Relaxed structures: Cmc21 SrBi2Ta2O9(100) on I4mm BaSrTi2O6(110) [perovskite (100)]

1 cell of SrBi2Ta2O9(100) on 1 of BaSrTi2O6(110), with [001] along [1-11]; the film is strained by +1.5% and +0.9% in the plane and −0.5% along its normal. The learned potential PET-MAD placed the film on the substrate, for up to three pairs of terminations. DFT then relaxed up to 6 Å on each side of the interface, with the rest of the substrate held and the rest of the film rigid, and the same atoms of each slab alone.

The strained slab of Cmc21 SrBi2Ta2O9(100) alone (8 Bi, 36 O, 4 Sr and 8 Ta atoms), relaxed in r2SCAN+rVV10:
56
Lattice="5.5915 0 0 -0.0288 5.5914 0 0 0 38.4" pbc="T T F"
O 0.307 0.083 6.797
O 3.075 5.118 6.794
Bi 1.905 0.737 7.897
Bi 4.67 4.463 7.897
O 4.38 0.607 9.191
O 1.57 4.593 9.194
O 0.169 2.64 10.936
O 2.966 2.563 10.935
Ta 4.45 1.174 10.992
Ta 1.641 4.018 10.991
O 0.219 5.436 11.428
O 3.015 5.359 11.433
Sr 1.688 1.218 13.044
O 4.359 1.432 13.045
O 1.56 3.767 13.045
Sr 4.469 3.987 13.046
O 3.038 5.329 14.745
O 0.233 5.454 14.744
Ta 4.463 1.194 15.119
O 2.914 2.516 15.124
O 0.126 2.675 15.12
Ta 1.651 4.007 15.123
O 4.337 0.859 16.966
O 1.515 4.357 16.964
Bi 2.062 1.057 17.972
Bi 4.835 4.22 17.963
O 3.243 2.541 19.173
O 0.449 2.711 19.167
O 3.227 5.339 19.233
O 0.434 5.506 19.237
Bi 4.852 1.425 20.444
Bi 2.044 3.852 20.432
O 1.529 1.559 21.438
O 4.324 3.656 21.436
Ta 1.665 1.209 23.279
Ta 4.448 3.989 23.284
O 2.903 5.314 23.276
O 0.116 5.467 23.288
O 3.05 2.536 23.658
O 0.245 2.655 23.655
O 1.574 0.971 25.358
Sr 4.483 1.191 25.358
Sr 1.674 4.013 25.357
O 4.345 4.228 25.358
O 0.231 2.639 26.972
O 3.027 2.564 26.97
Ta 1.657 1.223 27.41
Ta 4.438 3.971 27.411
O 0.153 5.434 27.465
O 2.95 5.36 27.461
O 1.587 1.791 29.211
O 4.372 3.411 29.215
Bi 4.694 1.671 30.495
Bi 1.9 3.518 30.506
O 3.086 2.284 31.61
O 0.292 2.888 31.612

The interface (5 Ba, 8 Bi, 66 O, 9 Sr, 8 Ta and 10 Ti atoms), relaxed in r2SCAN+rVV10:
106
Lattice="5.5915 0 0 -0.0288 5.5914 0 0 0 57.6" pbc="T T F"
O 4.052 1.434 6.683
O 1.283 1.476 6.689
O 1.266 4.208 6.677
O 4.03 4.243 6.695
Ti 2.86 0.031 6.795
Ti 0.058 2.826 6.793
Sr 2.801 2.83 8.516
Ba 5.584 0.033 8.597
O 2.731 0.041 8.654
O 5.5 2.837 8.652
Ti 2.847 0.021 10.646
O 1.295 1.446 10.637
O 4.103 1.434 10.619
Ti 0.035 2.815 10.646
O 1.291 4.231 10.634
O 4.088 4.255 10.625
O 2.739 0.049 12.591
Sr 5.584 0.007 12.591
Ba 2.758 2.819 12.591
O 5.528 2.852 12.591
O 1.331 1.457 14.563
O 4.134 1.45 14.568
Ti -0.013 2.795 14.563
O 1.324 4.246 14.558
O 4.112 4.253 14.563
Ti 2.768 5.59 14.563
Ba 5.568 0.024 16.535
O 2.747 0.056 16.535
Sr 2.774 2.803 16.535
O 5.521 2.845 16.535
O 1.331 1.457 18.507
O 4.134 1.45 18.502
Ti -0.013 2.795 18.507
O 1.324 4.246 18.512
O 4.112 4.253 18.507
Ti 2.768 5.59 18.507
O 5.562 2.857 20.448
Sr 0.018 0.013 20.463
O 2.689 0.038 20.492
Ba 2.756 2.822 20.456
O 4.16 1.406 22.349
Ti 2.871 0.019 22.397
O 4.143 4.273 22.37
O 1.375 1.437 22.542
Ti 5.575 2.81 22.528
O 1.38 4.233 22.557
Sr 2.743 2.804 24.253
O 5.28 2.833 24.316
Ba 0.103 0.02 24.43
O 3.057 0.094 24.56
O 1.623 4.089 26.199
O 1.484 1.484 26.281
Bi 2.883 0.062 26.734
Bi 0.964 2.889 27.756
O 2.967 2.738 28.492
O 1.141 5.397 28.533
O 4.849 1.282 30.297
Ta 3.468 2.74 30.348
O 4.901 4.057 30.326
Ta 0.691 5.536 30.326
O 2.047 1.341 30.733
O 2.103 4.114 30.765
O 3.703 2.652 32.402
Sr 0.666 2.775 32.402
O 0.432 5.456 32.402
Sr 3.474 5.571 32.401
O 2.016 1.351 34.102
O 2.126 4.138 34.101
O 4.795 1.212 34.48
Ta 3.464 2.754 34.476
O 4.939 4.017 34.476
Ta 0.672 5.548 34.48
O 3.131 2.626 36.323
O 1.023 5.414 36.32
Bi 3.34 0.353 37.328
Bi 0.897 3.142 37.319
O 4.818 1.541 38.53
O 4.974 4.34 38.523
O 2.024 1.54 38.59
O 2.177 4.339 38.593
Bi 0.544 0.349 39.789
Bi 3.693 3.144 39.8
O 0.336 2.629 40.792
O 3.816 5.414 40.795
O 2.001 1.216 42.632
Ta 0.668 2.753 42.64
O 2.14 4.02 42.644
Ta 3.466 5.548 42.636
O 4.814 1.348 43.014
O 4.918 4.136 43.012
O 0.908 2.652 44.714
Sr 3.462 2.775 44.714
O 3.228 5.456 44.714
Sr 0.678 5.571 44.713
O 4.842 1.325 46.327
O 4.903 4.121 46.329
O 2.047 1.263 46.817
Ta 0.65 2.743 46.768
O 2.106 4.058 46.821
Ta 3.48 5.54 46.766
O 0.09 2.675 48.572
O 4.048 5.473 48.567
Bi 0.21 0.203 49.862
Bi 3.941 2.988 49.851
O 4.562 1.383 50.966
O 5.152 4.184 50.969
